Relaxed structures from a DFT study of the Ga vacancy at the Ga core of the 90° Shockley partial in GaAs (F-43m)

They can include metastable forms and reference structures, such as a clean host or a free molecule. Learned potentials proposed many of the starting structures, and made any amorphous part.

The defect in the dipole's cell (As288Ga287, charge -1), relaxed in r2SCAN:
575
Lattice="19.6274 -19.6999 0.0151 21.968 19.6999 -0.0305 0 0 16.0337" pbc="T T T"
As 20.443 -16.823 0.016
Ga 22.737 -15.995 0.019
As 15.684 -13.527 0.012
As 22.631 -13.538 0.011
Ga 18.007 -12.703 0.014
As 10.985 -10.247 0.023
As 17.973 -10.245 0.007
Ga 20.293 -9.427 0.005
As 20.325 -6.97 0
Ga 29.509 -6.202 0.015
Ga 8.616 -6.101 0.019
Ga 22.641 -6.148 -0.002
As 29.563 -3.743 0.008
As 8.545 -3.638 0.022
Ga 3.822 -2.866 0.021
Ga 1.123 0.418 0.029
As 35.448 2.83 0.004
As 7.645 2.882 -0.004
Ga 23.447 3.702 -0.013
Ga 37.761 3.716 -0.009
As 30.601 6.108 0.03
As 16.691 6.15 -0.008
As 23.574 6.16 -0.007
Ga 18.978 6.968 -0.011
Ga 25.903 6.976 -0.001
Ga 32.939 6.965 0.001
As 12.141 9.404 -0.015
As 19.018 9.424 -0.003
As 25.949 9.44 -0.002
Ga 14.435 10.202 0.02
Ga 21.313 10.257 -0.009
Ga 28.276 10.268 0.011
As 21.283 12.716 -0.011
As 28.261 12.736 -0.003
Ga 16.691 13.463 -0.012
Ga 23.586 13.543 -0.011
As 23.482 16 -0.019
Ga 18.853 16.8 -0.02
As 3.47 -0.414 0.093
Ga 8.034 0.416 0.091
Ga 30.581 3.622 0.083
As 14.407 12.644 0.064
Ga 31.873 -3.016 0.212
As 32.43 -0.625 0.721
As 34.724 -0.614 1.741
Ga 11.215 0.656 1.735
As 14.867 -0.253 1.781
As 12.264 -3.578 1.878
As 28.788 -0.473 1.943
Ga 24.302 0.425 1.925
As 10.981 3.043 1.937
Ga 13.336 3.744 1.873
Ga 8.712 7.013 1.946
As 16.988 -16.813 2.014
Ga 19.295 -15.982 2.02
As 19.176 -13.531 2.014
As 26.054 -13.504 1.993
Ga 14.475 -12.737 2.018
Ga 21.483 -12.712 2.012
As 14.47 -10.256 2.01
As 21.444 -10.258 2.005
As 28.312 -10.255 1.988
Ga 30.624 -9.512 1.997
Ga 9.817 -9.388 2.031
Ga 16.805 -9.42 2.012
Ga 23.746 -9.431 2.006
As 30.61 -7.083 2.004
As 16.841 -6.955 2.01
As 23.772 -6.979 2
As 9.832 -6.899 2.021
Ga 26.076 -6.172 1.997
Ga 19.177 -6.139 2.005
Ga 12.184 -6.05 1.952
As 5.039 -3.665 2.031
As 19.297 -3.683 2.002
As 26.167 -3.715 1.991
Ga 35.108 -3.035 2.006
Ga 21.63 -2.856 1.992
Ga 28.47 -2.932 2.008
Ga 14.69 -2.682 1.97
As 21.946 -0.408 1.968
Ga 17.241 0.393 1.956
Ga 39.28 0.434 1.974
As 4.253 2.873 2.009
As 17.66 2.852 1.96
As 24.623 2.872 1.978
Ga 34.155 3.579 2.008
Ga 19.963 3.677 1.982
Ga 26.995 3.668 1.993
Ga 6.507 3.757 1.976
As 20.112 6.14 1.992
As 27.082 6.138 1.997
As 34.103 6.079 1.996
As 13.274 6.187 1.989
Ga 29.43 6.944 2.039
Ga 15.569 6.968 1.991
Ga 22.417 6.978 1.995
As 15.58 9.41 2.02
As 22.468 9.44 1.997
As 29.462 9.431 2.015
Ga 17.868 10.232 2.001
Ga 24.783 10.27 1.999
As 17.833 12.684 2.003
As 24.766 12.733 1.996
Ga 20.117 13.521 1.994
Ga 27.086 13.572 2.003
As 20.009 15.977 1.984
Ga 22.29 16.816 1.983
As 21.968 19.274 1.99
Ga 32.894 -6.304 2.111
Ga 7.365 -2.791 2.063
Ga 4.683 0.427 2.075
As 31.707 2.775 2.135
As 32.857 -3.872 2.236
As 7.081 -0.33 2.216
Ga 31.032 0.4 2.449
As 11.792 -0.421 3.831
Ga 11.164 -2.813 3.925
As 38.082 -0.428 3.917
Ga 27.638 0.405 3.897
Ga 35.697 0.418 3.88
As 20.448 -16.824 4.022
Ga 22.741 -15.994 4.029
As 15.68 -13.54 4.016
As 22.626 -13.544 4.017
Ga 18.005 -12.714 4.015
Ga 24.917 -12.721 4.013
As 10.984 -10.26 4.028
As 17.976 -10.257 4.01
As 24.871 -10.275 4.007
Ga 27.165 -9.477 3.997
Ga 13.31 -9.384 4.008
Ga 20.295 -9.436 4.009
As 20.33 -6.981 4.002
As 27.162 -7.043 4.001
As 13.33 -6.9 3.988
Ga 29.472 -6.335 4.007
Ga 22.642 -6.151 4.001
Ga 15.685 -6.09 4.01
Ga 8.671 -6.018 4.033
As 29.463 -3.919 3.996
As 36.24 -3.767 4.029
As 22.758 -3.697 3.991
As 15.768 -3.628 3.998
As 8.683 -3.513 4.044
Ga 3.794 -2.876 4.023
Ga 25.07 -2.875 3.99
Ga 18.142 -2.834 4
As 3.463 -0.419 4.024
As 18.418 -0.387 3.986
As 25.338 -0.421 3.961
Ga 1.141 0.422 3.998
Ga 14.16 0.384 3.981
Ga 20.791 0.417 3.98
As 28.143 2.829 4.019
As 14.285 2.869 3.961
As 21.124 2.866 3.981
As 35.419 2.861 3.996
As 7.58 3.002 4.01
Ga 16.581 3.673 3.977
Ga 23.459 3.694 3.983
Ga 37.759 3.703 3.98
Ga 9.851 3.84 3.981
As 16.677 6.134 4.001
As 23.584 6.159 3.993
As 9.848 6.261 3.957
Ga 32.94 6.948 4.009
Ga 12.156 7 3.986
Ga 18.973 6.955 3.996
Ga 25.914 6.982 3.998
As 12.136 9.433 4.002
As 19.011 9.411 4.002
As 25.965 9.453 3.999
Ga 14.443 10.19 4.031
Ga 21.306 10.248 4.001
Ga 28.296 10.295 4.011
As 21.274 12.706 3.998
As 28.303 12.779 4.003
Ga 16.691 13.48 4.015
Ga 23.576 13.532 3.997
As 23.463 15.988 3.989
Ga 18.855 16.819 3.98
Ga 30.564 3.613 4.13
As 30.594 6.099 4.072
As 14.425 12.621 4.075
Ga 31.671 -3.042 4.238
Ga 8.085 0.615 4.332
As 31.154 -0.638 4.765
Ga 10.298 0.609 5.428
As 28.849 -0.62 5.756
As 34.781 -0.478 5.928
Ga 39.259 0.422 5.932
As 10.95 2.936 5.933
As 16.965 -16.823 6.019
Ga 19.279 -15.996 6.024
As 19.167 -13.541 6.023
As 26.048 -13.502 6.034
Ga 14.513 -12.699 6.022
Ga 21.476 -12.722 6.023
As 21.436 -10.268 6.016
As 14.49 -10.233 6.008
As 28.311 -10.249 6.006
Ga 30.619 -9.489 6.024
Ga 9.818 -9.395 6.033
Ga 16.823 -9.418 6.012
Ga 23.738 -9.443 6.01
As 30.608 -7.056 6.034
As 16.858 -6.962 5.998
As 23.759 -6.993 6.007
As 9.831 -6.906 6.035
Ga 26.062 -6.2 6.006
Ga 12.182 -6.058 6.015
Ga 19.19 -6.144 6.002
As 26.128 -3.754 6.003
As 4.999 -3.702 6.023
As 19.313 -3.69 5.986
As 12.235 -3.575 6.018
Ga 28.426 -3.025 5.98
Ga 21.645 -2.86 5.994
Ga 35.082 -2.943 6.016
Ga 7.306 -2.817 6.031
Ga 14.658 -2.781 6.037
As 21.949 -0.411 5.976
Ga 17.319 0.41 6.044
Ga 24.275 0.437 5.975
As 4.237 2.876 6.025
As 17.689 2.86 5.997
As 24.605 2.881 5.995
Ga 13.248 3.717 5.971
Ga 20.002 3.679 5.992
Ga 26.963 3.696 5.994
Ga 34.236 3.693 6.039
Ga 6.501 3.757 6.037
As 20.117 6.142 6.001
As 13.26 6.166 5.989
As 27.071 6.158 6.009
As 34.157 6.155 6.012
Ga 8.71 7.015 5.979
Ga 15.561 6.953 6.009
Ga 22.426 6.971 5.999
Ga 29.415 6.971 6.048
As 15.576 9.399 6.034
As 22.467 9.432 6.003
As 29.456 9.448 6.023
Ga 17.87 10.218 6.007
Ga 24.78 10.254 6.004
As 17.842 12.667 6.007
As 24.751 12.714 6
Ga 20.119 13.529 6
Ga 27.067 13.543 6.002
As 20.01 15.989 5.989
Ga 22.293 16.827 5.992
As 21.987 19.288 5.971
Ga 32.902 -6.291 6.088
As 6.752 -0.406 6.121
Ga 4.475 0.413 6.071
As 31.907 2.826 6.15
As 32.87 -3.856 6.169
As 14.926 -0.331 6.181
Ga 32.551 0.445 6.456
As 10.19 -0.394 7.702
Ga 10.827 -2.786 7.93
As 25.491 -0.417 7.919
Ga 27.884 0.419 7.889
Ga 35.936 0.394 7.885
As 20.436 -16.825 8.034
Ga 22.728 -15.995 8.038
As 15.685 -13.53 8.03
As 22.627 -13.538 8.03
Ga 18.009 -12.709 8.029
Ga 24.91 -12.679 8.025
As 10.983 -10.252 8.041
As 17.976 -10.252 8.021
As 24.882 -10.235 8.018
Ga 13.319 -9.414 8.018
Ga 20.295 -9.431 8.019
Ga 27.185 -9.429 8.008
As 20.329 -6.974 8.012
As 27.203 -6.983 8.014
As 13.362 -6.944 7.997
Ga 29.509 -6.201 8.031
Ga 8.599 -6.118 8.04
Ga 15.714 -6.14 8.009
Ga 22.644 -6.148 8.011
As 36.232 -3.793 8.004
As 8.509 -3.662 8.045
As 15.838 -3.689 7.996
As 22.764 -3.688 8.003
As 29.563 -3.742 8.024
Ga 3.812 -2.867 8.04
Ga 18.197 -2.869 8.002
Ga 25.081 -2.86 8.001
As 18.538 -0.425 7.988
As 38.236 -0.433 7.972
Ga 1.114 0.417 8.05
Ga 20.852 0.419 7.981
As 35.448 2.829 8.022
As 7.636 2.878 8.014
As 21.137 2.87 8.002
As 28.178 2.858 7.977
As 14.361 3.004 8.01
Ga 16.647 3.742 8.008
Ga 23.464 3.705 8.002
Ga 37.762 3.714 8.008
Ga 9.88 3.775 7.951
As 30.599 6.107 8.046
As 9.845 6.21 7.971
As 16.71 6.181 8.016
As 23.578 6.161 8.009
Ga 12.146 6.979 7.994
Ga 19.002 6.985 8.009
Ga 25.906 6.975 8.016
Ga 32.938 6.961 8.018
As 12.137 9.411 8.002
As 19.023 9.435 8.015
As 25.946 9.436 8.014
Ga 14.434 10.203 8.039
Ga 21.319 10.262 8.008
Ga 28.272 10.26 8.029
As 21.282 12.719 8.006
As 28.249 12.724 8.015
Ga 16.691 13.464 8.005
Ga 23.585 13.543 8.006
As 23.475 15.999 7.999
Ga 18.854 16.801 7.998
As 3.455 -0.415 8.114
Ga 7.903 0.395 8.11
Ga 30.58 3.621 8.099
As 14.407 12.644 8.081
Ga 31.873 -3.014 8.228
Ga 13.889 0.621 8.268
As 32.43 -0.624 8.739
Ga 11.665 0.613 9.355
As 34.724 -0.614 9.758
As 12.256 -3.563 9.882
Ga 24.322 0.426 9.938
As 10.984 2.938 9.928
As 16.988 -16.814 10.033
Ga 19.294 -15.983 10.04
As 19.176 -13.531 10.034
As 26.052 -13.508 10.013
Ga 14.475 -12.74 10.036
Ga 21.482 -12.712 10.032
As 14.471 -10.26 10.029
As 21.444 -10.257 10.024
As 28.309 -10.251 10.005
Ga 30.621 -9.508 10.017
Ga 9.82 -9.385 10.049
Ga 16.81 -9.433 10.027
Ga 23.745 -9.429 10.024
As 30.608 -7.08 10.021
As 16.85 -6.972 10.026
As 23.77 -6.977 10.018
As 9.836 -6.895 10.037
Ga 19.184 -6.151 10.019
Ga 26.074 -6.169 10.015
Ga 12.189 -6.043 9.966
As 5.03 -3.67 10.05
As 19.314 -3.694 10.018
As 26.164 -3.711 10.009
Ga 35.108 -3.034 10.023
Ga 21.646 -2.857 10.006
Ga 28.468 -2.93 10.025
Ga 14.713 -2.807 9.986
As 28.781 -0.471 9.959
As 15.223 -0.399 10.031
As 21.975 -0.409 9.983
Ga 17.512 0.404 10.023
Ga 39.285 0.434 9.997
As 4.245 2.871 10.027
As 17.716 2.866 10.014
As 24.63 2.874 9.998
Ga 34.155 3.577 10.026
Ga 6.502 3.749 9.992
Ga 20.014 3.692 10.012
Ga 27 3.671 10.011
Ga 13.235 3.815 10.008
As 27.085 6.141 10.015
As 34.102 6.077 10.013
As 13.276 6.237 10.016
As 20.126 6.151 10.014
Ga 8.708 7.018 9.967
Ga 15.581 6.979 10.026
Ga 22.43 6.984 10.015
As 15.584 9.419 10.038
As 22.472 9.444 10.015
As 29.464 9.433 10.032
Ga 17.873 10.239 10.022
Ga 24.785 10.271 10.018
As 17.835 12.689 10.021
As 24.764 12.732 10.014
Ga 20.12 13.524 10.013
Ga 27.082 13.569 10.022
As 20.01 15.979 10.003
Ga 22.291 16.818 10.004
As 21.975 19.277 10.02
Ga 32.893 -6.302 10.128
Ga 7.353 -2.796 10.094
Ga 4.66 0.423 10.105
Ga 29.433 6.946 10.057
As 31.705 2.775 10.152
As 32.856 -3.87 10.253
As 7.04 -0.342 10.257
Ga 31.027 0.4 10.465
As 11.824 -0.363 11.668
Ga 11.214 -2.737 11.949
As 38.081 -0.427 11.936
Ga 27.636 0.406 11.918
Ga 35.696 0.419 11.898
Ga 9.871 3.819 11.947
As 20.45 -16.823 12.044
Ga 22.743 -15.995 12.048
As 15.68 -13.539 12.035
As 22.626 -13.544 12.037
Ga 18.005 -12.713 12.035
Ga 24.918 -12.721 12.03
As 10.985 -10.257 12.046
As 17.975 -10.256 12.032
As 24.87 -10.274 12.026
Ga 27.165 -9.475 12.016
Ga 13.309 -9.377 12.025
Ga 20.294 -9.435 12.028
As 20.329 -6.979 12.024
As 27.16 -7.041 12.019
As 13.333 -6.892 12.004
Ga 29.47 -6.334 12.025
Ga 15.694 -6.104 12.024
Ga 22.641 -6.148 12.02
Ga 8.682 -6 12.049
As 29.461 -3.917 12.013
As 36.24 -3.766 12.047
As 15.796 -3.651 12.03
As 22.757 -3.693 12.014
Ga 3.798 -2.876 12.046
Ga 25.069 -2.871 12.01
Ga 18.167 -2.843 12.015
As 25.336 -0.417 11.987
Ga 1.152 0.423 12.033
Ga 20.866 0.417 12.02
As 14.291 2.85 11.981
As 28.143 2.83 12.039
As 21.143 2.871 12.017
As 35.418 2.861 12.014
As 7.593 2.992 12.019
Ga 16.578 3.666 12.023
Ga 23.471 3.7 12.008
Ga 37.759 3.704 11.999
As 16.682 6.131 12.024
As 9.853 6.247 11.96
As 23.591 6.164 12.014
Ga 12.153 7.011 12.024
Ga 18.975 6.955 12.019
Ga 25.919 6.988 12.017
Ga 32.94 6.95 12.027
As 12.134 9.442 12.023
As 19.013 9.412 12.02
As 25.97 9.458 12.017
Ga 21.308 10.25 12.02
Ga 28.301 10.303 12.028
As 21.276 12.708 12.017
As 28.313 12.787 12.019
Ga 16.691 13.482 12.033
Ga 23.578 13.534 12.016
As 23.466 15.99 12.009
Ga 18.855 16.82 11.999
As 8.714 -3.495 12.052
As 3.478 -0.418 12.071
As 18.532 -0.404 12.067
Ga 14.166 0.344 12.091
Ga 30.564 3.614 12.148
As 30.595 6.101 12.09
Ga 14.443 10.194 12.05
As 14.425 12.625 12.091
Ga 31.669 -3.041 12.256
Ga 8.115 0.605 12.337
As 31.151 -0.637 12.783
Ga 10.39 0.668 13.325
As 28.847 -0.62 13.776
As 34.778 -0.478 13.944
As 10.984 2.974 13.918
As 16.966 -16.821 14.037
Ga 19.281 -15.994 14.044
As 19.166 -13.539 14.042
As 26.056 -13.504 14.048
Ga 14.512 -12.693 14.039
Ga 21.475 -12.72 14.041
As 21.435 -10.265 14.035
As 28.314 -10.257 14.02
As 14.489 -10.227 14.026
Ga 30.619 -9.487 14.046
Ga 9.822 -9.384 14.05
Ga 16.82 -9.409 14.033
Ga 23.737 -9.441 14.027
As 16.854 -6.953 14.026
As 23.757 -6.991 14.026
As 9.843 -6.893 14.048
Ga 26.061 -6.2 14.025
Ga 19.186 -6.138 14.025
Ga 12.191 -6.023 14.027
As 26.126 -3.754 14.023
As 5.017 -3.694 14.04
As 19.308 -3.687 14.021
As 12.277 -3.543 14.027
Ga 28.424 -3.025 13.998
Ga 21.64 -2.858 14.019
Ga 35.081 -2.943 14.033
Ga 7.334 -2.821 14.039
Ga 14.706 -2.664 14.034
As 21.961 -0.411 14.033
Ga 17.251 0.383 14.036
Ga 24.281 0.438 14.012
Ga 39.258 0.423 13.951
As 17.67 2.845 14.035
As 4.251 2.877 14.042
As 24.608 2.883 14.021
Ga 19.971 3.674 14.016
Ga 26.964 3.699 14.016
Ga 6.516 3.755 14.041
As 13.268 6.144 14.001
As 20.116 6.138 14.02
As 27.073 6.161 14.029
As 34.157 6.157 14.029
Ga 8.72 7.005 13.985
Ga 15.555 6.957 14.031
Ga 22.422 6.971 14.017
As 15.577 9.402 14.049
As 22.468 9.433 14.021
As 29.46 9.454 14.04
Ga 17.869 10.218 14.025
Ga 24.782 10.258 14.021
As 17.843 12.667 14.024
As 24.758 12.719 14.018
Ga 20.119 13.529 14.018
Ga 27.076 13.55 14.018
As 20.011 15.989 14.007
Ga 22.295 16.827 14.011
As 21.985 19.287 13.993
As 30.607 -7.055 14.052
Ga 32.902 -6.291 14.105
Ga 4.531 0.418 14.108
Ga 13.322 3.679 14.062
Ga 34.235 3.695 14.056
Ga 29.417 6.976 14.066
As 32.869 -3.856 14.185
As 6.83 -0.402 14.165
As 31.907 2.828 14.167
As 14.884 -0.246 14.301
Ga 32.549 0.445 14.472
As 10.425 -0.338 15.715
As 25.494 -0.419 15.95
Ga 27.886 0.419 15.912
Ga 35.932 0.394 15.9
Ga 9.879 3.779 15.926
Ga 24.914 -12.679 16.037
As 24.884 -10.235 16.033
Ga 13.319 -9.401 16.033
Ga 27.188 -9.435 16.022
As 27.204 -6.987 16.03
As 13.361 -6.931 16.01
Ga 15.707 -6.097 16.032
As 36.231 -3.794 16.02
As 22.76 -3.689 16.027
As 15.81 -3.649 16.022
Ga 25.077 -2.861 16.021
Ga 10.887 -2.783 15.961
Ga 18.165 -2.845 16.025
As 18.467 -0.405 16.02
As 38.229 -0.434 15.986
Ga 20.791 0.416 16.015
As 14.322 2.657 16.001
As 21.119 2.865 16.02
As 28.179 2.858 15.996
Ga 16.484 3.701 16.009
As 9.857 6.213 15.983
Ga 12.166 6.968 16.002
